Relaxed point defects in Ca3Si2O7 (Ima2)

Each is one defect in a periodic cell, named by the atoms that it adds and removes. Nearby atoms may have rearranged, and its site needn't be the most stable one. Unless it was free, the lattice is the bulk crystal's, which may come from another functional.

One O vacancy (Ca24O55Si16, charge +2), loosely relaxed in r2SCAN:
95
Lattice="0 -10.1686 0 0 0 -11.4356 10.985 -2.5421 -5.7178" pbc="T T T"
O 10.244 -11.729 -15.161
O 10.096 -6.611 -15.195
Ca 8.676 -10.144 -14.571
Ca 8.624 -5.083 -14.531
Si 10.958 -7.573 -14.269
Si 10.963 -12.533 -14.03
Ca 5.458 -7.647 -13.756
Ca 5.487 -2.532 -13.74
O 10.023 -8.539 -13.281
O 10.059 -3.498 -13.274
O 7.454 -8.642 -13.085
O 3.478 -3.535 -13.063
O 7.461 -3.539 -13.055
O 3.484 -8.67 -13.008
O 8.889 -11.405 -12.467
Si 8.719 -7.894 -12.38
O 2.098 -6.341 -12.414
O 8.823 -6.292 -12.423
Si 2.191 -7.944 -12.328
Si 2.196 -2.856 -12.326
Si 8.744 -2.843 -12.348
O 2.088 -1.24 -12.301
O 5.491 -6.6 -11.684
O 5.441 -1.484 -11.664
Ca 10.811 -10.005 -11.464
Ca 10.976 -5.097 -11.424
Ca 7.247 -10.185 -11.201
Ca 3.716 -5.126 -11.217
Ca 7.261 -5.097 -11.167
Ca 3.691 -10.159 -11.076
O 1.967 -8.606 -10.868
O 8.945 -8.586 -10.925
O 2.008 -3.548 -10.877
O 8.968 -3.519 -10.904
Si 5.49 -7.264 -10.172
O 5.456 -3.806 -10.167
Si 5.469 -2.18 -10.167
O 5.498 -8.894 -10.145
O 10.066 -11.101 -9.522
O 10.087 -5.988 -9.473
O 0.898 -5.939 -9.473
O 6.778 -11.687 -9.428
O 4.188 -6.6 -9.419
O 6.775 -6.586 -9.41
O 4.188 -1.526 -9.357
Ca 8.689 -7.591 -8.807
Ca 2.252 -7.523 -8.825
Ca 2.355 -2.718 -8.808
Ca 8.69 -2.543 -8.818
O 1.433 -0.497 -8.83
Ca 5.57 -10.173 -8.023
Ca 5.507 -5.069 -8.028
O 10.148 -9.225 -7.599
O 0.88 -4.132 -7.474
O 10.094 -4.104 -7.52
O 3.424 -9.217 -7.399
O 7.547 -9.167 -7.357
Si 2.173 -10.2 -7.336
O 3.467 -4.132 -7.311
O 7.506 -4.069 -7.302
O 0.822 -9.173 -7.1
O 8.941 -11.467 -6.672
Si 8.851 -9.853 -6.665
O 2.066 -6.426 -6.672
O 8.9 -6.366 -6.655
Si 2.172 -4.817 -6.589
Si 8.812 -4.758 -6.604
O 2.156 -1.39 -6.531
O 5.471 -11.249 -5.993
O 5.463 -6.166 -5.988
Ca 10.899 -12.604 -5.775
Ca 10.97 -7.601 -5.736
Ca 3.713 -7.598 -5.529
Ca 7.301 -7.614 -5.485
Ca 7.257 -2.528 -5.489
Ca 3.709 -2.592 -5.387
O 9.052 -9.158 -5.215
O 9.044 -4.032 -5.162
O 1.983 -4.147 -5.133
Si 5.48 -10.534 -4.507
O 5.441 -8.906 -4.539
Si 5.482 -5.478 -4.479
O 5.513 -3.851 -4.456
O 1.091 -6.947 -3.829
O 6.784 -11.173 -3.741
O 6.77 -6.157 -3.729
O 4.177 -6.143 -3.737
O 0.933 -1.597 -3.737
O 4.194 -1.012 -3.715
Ca 2.265 -5.15 -3.072
Ca 2.348 -10.295 -2.879
Si 0.046 -7.702 -2.874
Si 0.008 -2.526 -2.823
O 0.898 -8.642 -1.788
O 0.897 -3.484 -1.787

One O vacancy (Ca24O55Si16, charge +1, atomic moments summing to 0.3 μB), loosely relaxed in r2SCAN:
95
Lattice="0 -10.1686 0 0 0 -11.4356 10.985 -2.5421 -5.7178" pbc="T T T"
O 10.245 -11.777 -15.189
O 10.104 -6.634 -15.201
Ca 8.699 -10.181 -14.561
Ca 8.645 -5.087 -14.534
Si 10.978 -7.591 -14.279
Ca 5.46 -7.646 -13.759
Ca 5.496 -2.557 -13.736
O 10.038 -8.543 -13.279
O 10.084 -3.481 -13.274
O 7.461 -8.646 -13.101
O 7.483 -3.563 -13.064
O 3.487 -8.669 -13.033
O 3.471 -3.529 -13.04
O 8.842 -11.405 -12.46
Si 2.197 -7.939 -12.355
Si 8.725 -7.9 -12.394
O 2.112 -6.333 -12.418
O 8.825 -6.298 -12.438
Si 8.763 -2.846 -12.361
Si 2.187 -2.833 -12.314
O 2.071 -1.219 -12.344
O 5.477 -6.586 -11.69
O 5.455 -1.492 -11.68
Ca 10.845 -9.982 -11.442
Ca 7.246 -10.184 -11.211
Ca 3.685 -5.109 -11.172
Ca 7.271 -5.104 -11.176
Ca 3.668 -10.179 -11.086
O 1.954 -8.613 -10.906
O 8.933 -8.58 -10.932
O 8.98 -3.524 -10.912
O 2.005 -3.496 -10.848
O 5.486 -8.896 -10.175
Si 5.475 -7.267 -10.186
O 5.488 -3.817 -10.183
Si 5.492 -2.191 -10.185
O 10.049 -11.069 -9.509
O 0.9 -5.973 -9.486
O 10.077 -6.001 -9.466
O 6.796 -11.689 -9.445
O 4.174 -6.612 -9.425
O 6.765 -6.6 -9.419
O 4.216 -1.543 -9.38
Ca 2.242 -7.601 -8.827
Ca 8.679 -7.605 -8.81
Ca 2.34 -2.595 -8.75
Ca 8.698 -2.544 -8.833
O 1.498 -0.432 -8.752
Si 0.04 -9.993 -8.334
Ca 5.535 -10.183 -8.038
Ca 5.495 -5.089 -8.029
O 10.116 -9.22 -7.556
O 0.902 -4.143 -7.495
O 10.084 -4.115 -7.524
O 3.464 -9.19 -7.448
O 7.52 -9.177 -7.348
O 3.49 -4.103 -7.316
O 7.498 -4.082 -7.322
O 0.749 -9.074 -7.123
Si 2.178 -10.063 -6.981
O 8.925 -11.478 -6.672
O 2.099 -6.419 -6.687
O 8.888 -6.38 -6.665
Si 8.819 -9.864 -6.648
Si 2.201 -4.813 -6.607
Si 8.799 -4.771 -6.616
O 2.099 -1.443 -6.535
O 5.47 -11.251 -5.985
O 5.468 -6.184 -5.991
Ca 10.919 -12.605 -5.796
Ca 10.967 -7.613 -5.737
Ca 0.019 -2.552 -5.706
Ca 3.685 -7.675 -5.524
Ca 7.29 -7.625 -5.47
Ca 7.251 -2.549 -5.497
Ca 3.698 -2.578 -5.382
O 9.021 -9.175 -5.196
O 9.022 -4.055 -5.172
O 1.999 -4.149 -5.147
Si 5.5 -10.552 -4.489
O 5.482 -8.926 -4.503
Si 5.474 -5.493 -4.487
O 5.496 -3.864 -4.464
O 0.991 -6.801 -3.796
O 6.811 -11.211 -3.747
O 4.176 -6.16 -3.738
O 6.77 -6.153 -3.728
O 0.941 -1.635 -3.727
O 4.234 -1.047 -3.68
Ca 2.29 -5.121 -3.071
Ca 2.346 -10.244 -3.016
Si 0.019 -7.655 -2.863
Si 0.003 -2.546 -2.815
O 0.903 -8.613 -1.825
O 0.888 -3.494 -1.765

One Ca vacancy (Ca23O56Si16, charge -2), loosely relaxed in r2SCAN:
95
Lattice="0 -10.1686 0 0 0 -11.4356 10.985 -2.5421 -5.7178" pbc="T T T"
O 10.022 -11.803 -15.214
O 10.083 -6.716 -15.199
Ca 8.639 -10.165 -14.519
Ca 8.701 -5.116 -14.526
Si 10.96 -12.695 -14.283
Ca 5.469 -7.63 -13.807
Ca 5.492 -2.61 -13.742
O 10.076 -8.57 -13.243
O 10.066 -3.488 -13.245
O 3.48 -8.634 -13.008
O 7.492 -8.636 -13.018
O 7.485 -3.594 -13.027
O 3.482 -3.541 -13.039
O 8.826 -11.414 -12.42
O 2.093 -6.319 -12.38
O 8.884 -6.316 -12.401
O 2.097 -1.227 -12.385
Si 2.186 -7.927 -12.318
Si 8.789 -7.926 -12.335
Si 2.196 -2.836 -12.336
Si 8.767 -2.848 -12.347
O 5.512 -6.577 -11.688
O 5.495 -1.484 -11.69
Ca 7.313 -10.179 -11.158
Ca 3.698 -5.108 -11.186
Ca 7.31 -5.119 -11.161
Ca 3.682 -10.177 -11.145
O 1.979 -8.606 -10.864
O 8.973 -8.581 -10.869
O 2.008 -3.521 -10.881
O 8.985 -3.518 -10.886
O 5.496 -8.891 -10.181
Si 5.504 -7.264 -10.192
O 5.508 -3.812 -10.206
Si 5.499 -2.185 -10.197
O 10.046 -11.069 -9.462
O 0.929 -5.987 -9.482
O 10.073 -5.963 -9.483
O 0.877 -0.92 -9.491
O 6.786 -11.694 -9.421
O 4.21 -6.592 -9.441
O 6.796 -6.613 -9.413
O 4.203 -1.545 -9.428
Ca 8.723 -7.61 -8.797
Ca 2.274 -2.516 -8.787
Ca 8.7 -2.532 -8.801
Ca 2.33 -7.595 -8.712
Si 10.953 -10.156 -8.53
Si 0.016 -5.081 -8.541
Ca 5.466 -10.165 -8.009
Ca 5.467 -5.115 -7.994
O 0.876 -9.208 -7.55
O 3.442 -9.314 -7.515
O 10.061 -9.216 -7.482
O 0.885 -4.078 -7.523
O 10.097 -4.129 -7.519
O 7.48 -9.172 -7.365
O 7.513 -4.086 -7.379
O 3.473 -4.088 -7.343
O 1.937 -6.358 -6.751
O 8.859 -11.478 -6.681
Si 2.203 -9.872 -6.652
O 8.884 -6.406 -6.701
O 2.071 -1.333 -6.677
Si 8.749 -9.869 -6.616
Si 2.18 -4.791 -6.626
Si 8.783 -4.801 -6.647
O 5.566 -6.029 -5.97
O 5.529 -11.214 -5.939
Ca 0.197 -7.619 -5.718
Ca 10.964 -7.633 -5.718
Ca 0.044 -2.5 -5.736
Ca 10.98 -2.542 -5.739
Ca 7.158 -7.618 -5.497
Ca 7.284 -2.571 -5.458
Ca 3.702 -2.518 -5.442
O 1.924 -9.228 -5.214
O 8.929 -9.183 -5.167
O 2.008 -4.089 -5.173
O 8.979 -4.122 -5.191
Si 5.495 -5.443 -4.455
O 5.51 -3.794 -4.451
Si 5.566 -10.579 -4.407
O 5.756 -8.994 -4.283
O 6.817 -11.362 -3.669
O 0.85 -6.654 -3.711
O 6.823 -6.115 -3.718
O 0.965 -1.62 -3.735
O 4.229 -1.033 -3.679
O 4.283 -5.998 -3.539
Ca 2.338 -10.085 -3.164
Ca 2.331 -5.133 -3.112
Si 0.024 -2.531 -2.833
O 0.89 -8.569 -1.794
O 0.9 -3.498 -1.794

One Ca vacancy (Ca23O56Si16, charge -1, atomic moments summing to 0.9 μB), loosely relaxed in r2SCAN:
95
Lattice="0 -10.1686 0 0 0 -11.4356 10.985 -2.5421 -5.7178" pbc="T T T"
O 10.031 -11.803 -15.213
O 10.072 -6.715 -15.201
Ca 8.648 -10.171 -14.517
Ca 8.72 -5.102 -14.518
Si 10.963 -12.696 -14.281
Ca 5.476 -7.676 -13.786
Ca 5.498 -2.581 -13.722
O 10.074 -8.57 -13.246
O 10.069 -3.486 -13.243
O 3.486 -3.551 -13.059
O 3.488 -8.638 -13.003
O 7.49 -8.636 -13.021
O 7.485 -3.591 -13.033
O 8.826 -11.411 -12.421
O 2.1 -6.318 -12.395
O 8.882 -6.314 -12.404
Si 2.204 -2.837 -12.35
O 2.109 -1.228 -12.397
Si 2.19 -7.925 -12.321
Si 8.787 -7.924 -12.338
Si 8.766 -2.846 -12.347
O 5.509 -6.583 -11.696
O 5.489 -1.483 -11.676
Ca 7.313 -10.184 -11.151
Ca 3.696 -5.11 -11.195
Ca 7.304 -5.117 -11.168
Ca 3.678 -10.179 -11.131
O 1.98 -8.6 -10.864
O 8.979 -8.585 -10.875
O 2.014 -3.521 -10.895
O 8.981 -3.522 -10.89
O 5.495 -8.892 -10.174
Si 5.501 -7.265 -10.195
O 5.498 -3.811 -10.192
Si 5.495 -2.182 -10.183
O 10.06 -11.086 -9.474
O 0.931 -5.973 -9.487
O 10.069 -5.965 -9.481
O 0.893 -0.914 -9.482
O 6.786 -11.696 -9.41
O 4.208 -6.587 -9.444
O 6.789 -6.606 -9.416
O 4.201 -1.54 -9.408
Ca 8.717 -7.611 -8.8
Ca 2.27 -2.534 -8.804
Ca 8.702 -2.539 -8.804
Ca 2.315 -7.574 -8.732
Si 10.961 -10.168 -8.539
Si 0.009 -5.076 -8.544
Ca 5.496 -10.171 -8.008
Ca 5.461 -5.087 -8.04
O 3.454 -9.293 -7.484
O 0.878 -9.206 -7.538
O 10.068 -9.224 -7.496
O 0.882 -4.078 -7.521
O 10.087 -4.134 -7.515
O 7.489 -9.171 -7.355
O 7.495 -4.104 -7.356
O 3.473 -4.093 -7.336
O 8.868 -11.486 -6.688
Si 2.195 -9.869 -6.662
O 1.936 -6.362 -6.748
O 8.875 -6.413 -6.69
O 2.069 -1.319 -6.669
Si 8.764 -9.877 -6.621
Si 2.174 -4.793 -6.625
Si 8.781 -4.807 -6.636
O 5.548 -6.032 -5.958
O 5.527 -11.214 -5.94
Ca 0.144 -7.576 -5.729
Ca 10.966 -7.632 -5.723
Ca 0.012 -2.519 -5.735
Ca 7.194 -7.651 -5.482
Ca 7.3 -2.555 -5.456
Ca 3.696 -2.511 -5.44
O 1.956 -9.218 -5.208
O 8.944 -9.192 -5.17
O 2.011 -4.091 -5.17
O 8.975 -4.125 -5.182
Si 5.567 -10.575 -4.411
Si 5.501 -5.423 -4.444
O 5.497 -3.794 -4.449
O 5.757 -8.987 -4.288
O 6.817 -11.355 -3.67
O 0.858 -6.669 -3.725
O 6.813 -6.098 -3.722
O 0.949 -1.606 -3.743
O 4.232 -1.029 -3.68
O 4.27 -6.024 -3.579
Ca 2.346 -10.113 -3.114
Ca 2.289 -5.121 -3.111
Si 0.017 -2.525 -2.836
O 0.898 -8.574 -1.798
O 0.903 -3.493 -1.806
Ca 0.002 -10.167 -0.02

One Si vacancy (Ca24O56Si15, charge -4), loosely relaxed in r2SCAN:
95
Lattice="0 -10.1686 0 0 0 -11.4356 10.985 -2.5421 -5.7178" pbc="T T T"
O 9.337 -12.084 -15.522
O 10.077 -6.703 -15.185
Ca 8.836 -10.37 -14.481
Ca 8.776 -4.961 -14.484
Ca 5.492 -7.632 -13.734
Ca 5.475 -2.526 -13.703
O 10.073 -8.573 -13.227
O 7.461 -8.675 -13.078
O 3.476 -8.557 -13.143
O 10.057 -3.726 -13.081
O 3.532 -3.671 -13.032
O 7.447 -3.533 -13.008
O 2.269 -1.302 -12.559
O 2.084 -6.232 -12.495
Si 8.734 -7.966 -12.356
Si 2.208 -7.846 -12.423
O 8.791 -6.366 -12.394
Si 2.253 -2.884 -12.385
O 8.88 -11.457 -12.349
Si 8.858 -2.921 -12.349
O 5.419 -6.598 -11.658
O 5.373 -1.53 -11.619
Ca 10.965 -10.266 -11.491
Ca 7.212 -10.256 -11.257
Ca 7.257 -5.085 -11.201
Ca 3.624 -5.137 -11.083
Ca 0.001 -10.167 -11
Ca 3.438 -10.266 -10.933
O 8.899 -8.665 -10.905
O 2.042 -8.391 -10.937
O 1.981 -3.524 -10.918
O 8.876 -3.528 -10.811
Si 5.457 -7.283 -10.153
O 5.485 -3.842 -10.154
O 5.482 -8.906 -10.132
Si 5.484 -2.209 -10.125
O 1.649 -0.628 -9.807
O 6.814 -11.689 -9.453
O 10.089 -11.107 -9.491
O 0.909 -6.008 -9.467
O 10.115 -6.05 -9.51
O 4.188 -6.62 -9.352
O 6.767 -6.597 -9.436
O 4.268 -1.612 -9.231
Ca 8.68 -7.623 -8.859
Ca 2.212 -7.748 -8.766
Ca 8.704 -2.538 -8.778
Ca 2.149 -2.341 -8.765
Si 10.971 -10.15 -8.585
Si 0.001 -5.084 -8.538
Ca 5.513 -10.183 -7.984
Ca 5.494 -5.079 -8.016
O 10.042 -9.196 -7.571
O 10.085 -4.19 -7.546
O 0.913 -4.137 -7.509
O 0.93 -8.984 -7.364
O 7.51 -4.154 -7.427
O 3.525 -4.034 -7.361
O 3.54 -9.177 -7.292
O 7.455 -9.04 -7.314
O 8.719 -11.408 -6.839
O 8.902 -6.478 -6.777
Si 8.734 -9.826 -6.666
O 2.195 -6.344 -6.677
Si 8.777 -4.864 -6.705
Si 2.129 -9.789 -6.633
Si 2.253 -4.744 -6.639
O 2.107 -1.253 -6.632
O 5.613 -11.18 -5.901
O 5.569 -6.112 -5.94
Ca 0.02 -2.444 -5.772
Ca 3.73 -7.625 -5.485
Ca 3.775 -2.454 -5.539
Ca 7.363 -7.573 -5.364
O 9.006 -9.186 -5.199
O 8.939 -4.32 -5.218
O 2.089 -4.044 -5.188
Ca 7.547 -2.444 -5.215
O 2.111 -9.182 -5.095
Si 5.502 -10.502 -4.408
O 5.501 -8.868 -4.437
Si 5.529 -5.427 -4.434
O 5.504 -3.804 -4.413
O 0.869 -6.66 -3.794
O 0.895 -1.601 -3.773
O 4.218 -6.114 -3.719
O 4.172 -1.021 -3.736
O 6.798 -6.09 -3.632
O 6.718 -11.097 -3.512
Ca 2.282 -10.172 -3.062
Ca 2.306 -5.087 -3.142
Si 0.014 -2.559 -2.867
O 0.944 -3.513 -1.854
O 0.901 -8.519 -1.83
Ca 0.001 -5.084 -0.027

One Si vacancy (Ca24O56Si15, charge -3, atomic moments summing to 0.8 μB), loosely relaxed in r2SCAN:
95
Lattice="0 -10.1686 0 0 0 -11.4356 10.985 -2.5421 -5.7178" pbc="T T T"
Ca 10.977 -12.707 -16.979
O 9.46 -11.988 -15.616
O 10.071 -6.718 -15.181
Ca 8.815 -10.303 -14.466
Ca 8.763 -5.014 -14.469
Ca 5.496 -7.634 -13.728
Ca 5.478 -2.532 -13.701
O 10.081 -8.578 -13.215
O 7.475 -8.68 -13.073
O 3.481 -8.582 -13.101
O 10.046 -3.708 -13.123
O 3.519 -3.637 -13.031
O 7.443 -3.533 -13.02
O 2.091 -6.252 -12.466
O 2.22 -1.279 -12.515
O 8.879 -11.452 -12.382
Si 2.209 -7.864 -12.39
O 8.8 -6.365 -12.384
Si 2.237 -2.872 -12.372
Si 8.851 -2.917 -12.368
Si 8.743 -7.965 -12.34
O 5.432 -6.591 -11.659
O 5.375 -1.508 -11.623
Ca 10.982 -4.967 -11.489
Ca 7.231 -10.251 -11.238
Ca 7.26 -5.083 -11.195
Ca 3.641 -5.125 -11.093
Ca 3.48 -10.243 -10.962
O 8.907 -8.663 -10.89
O 2.033 -8.434 -10.908
O 1.987 -3.515 -10.902
O 8.889 -3.515 -10.829
Si 5.462 -7.276 -10.153
O 5.478 -3.827 -10.152
O 5.47 -8.902 -10.142
Si 5.47 -2.196 -10.131
O 1.522 -0.731 -9.907
O 10.087 -11.113 -9.48
O 0.916 -5.991 -9.464
O 10.094 -6.024 -9.497
O 6.792 -11.684 -9.437
O 4.191 -6.607 -9.36
O 6.771 -6.597 -9.427
O 4.233 -1.583 -9.264
Ca 8.684 -7.62 -8.844
Ca 8.691 -2.539 -8.785
Ca 2.223 -7.689 -8.75
Ca 2.174 -2.412 -8.748
Si 10.976 -10.16 -8.574
Si 0 -5.084 -8.528
Ca 5.514 -10.175 -7.981
Ca 5.49 -5.077 -8.009
O 10.055 -9.203 -7.555
O 10.086 -4.172 -7.525
O 0.907 -4.133 -7.497
O 0.945 -9.005 -7.409
O 7.505 -4.13 -7.388
O 3.51 -4.029 -7.357
O 3.543 -9.177 -7.307
O 7.469 -9.072 -7.314
O 8.769 -11.431 -6.799
O 8.895 -6.46 -6.752
Si 8.751 -9.839 -6.653
O 2.188 -6.345 -6.665
Si 8.775 -4.848 -6.675
O 2.11 -1.259 -6.669
Si 2.138 -9.794 -6.65
Si 2.243 -4.745 -6.622
O 5.609 -11.2 -5.905
O 5.554 -6.119 -5.941
Ca 0.003 -7.746 -5.773
Ca 3.728 -7.626 -5.478
Ca 3.758 -2.46 -5.518
Ca 7.347 -7.584 -5.374
O 9 -9.194 -5.185
O 8.95 -4.279 -5.193
O 2.082 -4.047 -5.172
Ca 7.508 -2.466 -5.237
O 2.099 -9.195 -5.112
Si 5.515 -10.513 -4.412
O 5.506 -8.882 -4.435
Si 5.524 -5.434 -4.435
O 5.514 -3.809 -4.423
O 0.891 -6.686 -3.78
O 0.899 -1.596 -3.762
O 4.215 -6.114 -3.709
O 4.191 -1.024 -3.719
O 6.795 -6.103 -3.641
O 6.75 -11.123 -3.543
Ca 2.295 -10.17 -3.067
Ca 2.302 -5.09 -3.126
Si 0.009 -2.549 -2.856
O 0.9 -8.537 -1.807
O 0.931 -3.506 -1.837
Ca -0.001 -5.082 -0.017

One interstitial O atom (Ca24O57Si16, charge -2), loosely relaxed in r2SCAN:
97
Lattice="0 -10.1686 0 0 0 -11.4356 10.985 -2.5421 -5.7178" pbc="T T T"
Ca 10.932 -2.788 -17.04
O 9.91 -6.933 -15.241
O 10.238 -11.867 -15.144
Ca 8.937 -5.005 -14.55
Ca 8.791 -10.311 -14.52
Si 10.945 -7.706 -14.304
Ca 5.512 -7.613 -13.763
Ca 5.51 -2.561 -13.727
O 3.504 -8.58 -13.234
O 10.09 -8.642 -13.209
O 7.491 -8.646 -13.109
O 3.465 -3.525 -13.077
O 7.543 -3.53 -13.072
O 10.177 -3.418 -13.014
Si 2.257 -7.848 -12.496
Si 8.768 -7.952 -12.369
O 8.895 -6.347 -12.414
O 8.806 -11.377 -12.344
Si 2.173 -2.868 -12.338
Si 8.81 -2.826 -12.297
O 2.037 -1.258 -12.329
O 5.426 -6.614 -11.676
O 5.396 -1.493 -11.676
Ca 10.95 -10.197 -11.458
Ca 7.183 -10.176 -11.222
Ca 7.268 -5.124 -11.229
Ca 3.627 -5.154 -11.126
O 2.153 -8.375 -11.007
Ca 3.493 -10.191 -10.923
O 8.893 -8.624 -10.901
O 1.992 -3.571 -10.893
O 8.869 -3.528 -10.828
Si 5.434 -7.284 -10.164
O 5.484 -3.838 -10.233
Si 5.471 -2.206 -10.19
O 5.433 -8.911 -10.138
O 6.772 -11.682 -9.458
O 10.053 -11.089 -9.483
O 0.909 -6.063 -9.497
O 10.049 -6.036 -9.488
O 4.158 -6.628 -9.375
O 6.749 -6.618 -9.441
O 0.052 -1.651 -9.374
O 1.802 -10.239 -9.25
O 4.218 -1.606 -9.341
Ca 2.193 -7.827 -8.821
Ca 8.65 -7.653 -8.82
Ca 8.668 -2.519 -8.81
Ca 2.149 -2.4 -8.845
Si 10.972 -10.161 -8.577
Si 10.951 -5.117 -8.557
Si 0.231 -0.165 -8.576
Ca 5.452 -10.175 -8.01
Ca 5.43 -5.111 -8.042
O 0.862 -4.169 -7.591
O 10.05 -9.246 -7.522
O 10.028 -4.17 -7.541
O 7.43 -4.105 -7.459
O 3.464 -4.064 -7.368
O 0.832 -9.203 -7.293
O 7.467 -9.176 -7.321
O 3.518 -9.159 -7.203
O 8.815 -11.519 -6.705
O 2.115 -6.395 -6.684
O 8.819 -6.426 -6.746
Si 2.173 -4.788 -6.686
Si 8.686 -4.822 -6.713
Si 8.75 -9.913 -6.637
O 2.08 -1.298 -6.599
Si 2.183 -9.845 -6.536
O 5.486 -11.224 -5.962
O 5.563 -6.138 -5.952
Ca 0.003 -2.528 -5.747
Ca 7.223 -2.555 -5.501
Ca 3.675 -2.519 -5.482
Ca 3.72 -7.607 -5.448
Ca 7.394 -7.598 -5.315
O 8.81 -4.139 -5.264
O 8.981 -9.272 -5.174
O 1.964 -4.078 -5.238
O 2.083 -9.188 -5.047
Si 5.514 -10.544 -4.455
Si 5.529 -5.434 -4.458
O 5.465 -3.806 -4.483
O 5.546 -8.917 -4.444
O 0.84 -6.646 -3.788
O 6.813 -11.23 -3.717
O 4.218 -6.087 -3.715
O 6.816 -6.046 -3.654
O 0.911 -1.661 -3.734
O 4.229 -1.046 -3.686
Ca 2.282 -5.057 -3.158
Ca 2.307 -10.216 -3.037
O 0.928 -8.548 -1.862
O 0.866 -3.515 -1.793
O 2.116 -6.236 -1.136
Ca 0.006 -5.166 -0.032

One interstitial O atom (Ca24O57Si16, charge -1, atomic moments summing to 0.9 μB), loosely relaxed in r2SCAN:
97
Lattice="0 -10.1686 0 0 0 -11.4356 10.985 -2.5421 -5.7178" pbc="T T T"
O 10.201 -11.851 -15.164
O 9.952 -6.858 -15.225
Ca 8.761 -10.278 -14.521
Ca 8.823 -5.044 -14.545
Si 10.951 -7.677 -14.291
Ca 5.498 -7.629 -13.756
Ca 5.499 -2.558 -13.732
O 3.498 -8.616 -13.154
O 10.085 -8.627 -13.22
O 7.49 -8.65 -13.095
O 3.466 -3.527 -13.072
O 7.526 -3.546 -13.073
O 10.136 -3.462 -13.109
O 2.118 -6.263 -12.521
O 8.826 -11.393 -12.365
Si 2.241 -7.873 -12.436
Si 8.769 -7.949 -12.366
O 8.883 -6.341 -12.416
Si 2.177 -2.857 -12.334
Si 8.797 -2.837 -12.318
O 2.044 -1.248 -12.347
O 5.447 -6.607 -11.675
O 5.421 -1.491 -11.681
Ca 10.949 -10.192 -11.449
Ca 10.978 -5.086 -11.448
Ca 7.209 -10.182 -11.209
Ca 3.657 -5.13 -11.154
Ca 7.278 -5.123 -11.202
Ca 3.551 -10.2 -11.009
O 2.11 -8.435 -10.952
O 8.918 -8.625 -10.901
O 2.009 -3.555 -10.884
O 8.915 -3.533 -10.855
Si 5.445 -7.281 -10.166
O 5.495 -3.829 -10.218
Si 5.484 -2.199 -10.191
O 5.44 -8.908 -10.148
O 10.065 -11.098 -9.475
O 0.911 -6.028 -9.492
O 10.046 -6.026 -9.475
O 0.162 -1.585 -9.484
O 6.781 -11.683 -9.449
O 4.163 -6.615 -9.389
O 6.756 -6.619 -9.432
O 4.22 -1.585 -9.363
O 1.708 -10.39 -9.292
Ca 2.217 -7.725 -8.802
Ca 8.661 -7.649 -8.809
Ca 2.229 -2.481 -8.804
Ca 8.676 -2.53 -8.816
Si 10.98 -10.171 -8.562
Si 0.153 -0.123 -8.562
Si 10.958 -5.111 -8.546
Ca 5.461 -10.176 -8.017
Ca 5.445 -5.106 -8.037
O 0.866 -4.155 -7.562
O 10.061 -9.239 -7.522
O 10.04 -4.156 -7.53
O 3.462 -4.07 -7.353
O 7.442 -4.097 -7.424
O 0.826 -9.224 -7.342
O 3.474 -9.175 -7.281
O 7.476 -9.19 -7.316
O 8.859 -11.515 -6.683
O 2.109 -6.401 -6.691
O 8.83 -6.414 -6.721
Si 2.173 -4.792 -6.662
Si 8.708 -4.809 -6.684
Si 2.175 -9.867 -6.559
Si 8.768 -9.905 -6.628
O 2.064 -1.316 -6.619
O 5.465 -11.227 -5.966
O 5.534 -6.144 -5.957
Ca 10.924 -2.638 -5.696
Ca 3.71 -7.618 -5.456
Ca 7.218 -2.549 -5.506
Ca 7.351 -7.611 -5.363
Ca 3.659 -2.521 -5.449
O 8.985 -9.246 -5.169
O 1.966 -4.098 -5.212
O 8.842 -4.119 -5.233
O 2.072 -9.2 -5.084
Si 5.501 -10.546 -4.46
O 5.52 -8.919 -4.453
Si 5.509 -5.446 -4.461
O 5.46 -3.818 -4.479
O 0.877 -6.686 -3.775
O 6.804 -11.225 -3.723
O 4.206 -6.108 -3.713
O 6.804 -6.065 -3.669
O 0.914 -1.661 -3.735
O 4.219 -1.043 -3.682
Ca 2.28 -5.074 -3.128
Ca 2.299 -10.21 -3.043
O 0.912 -8.566 -1.82
O 0.867 -3.511 -1.779
Ca 0.002 -5.135 -0.029
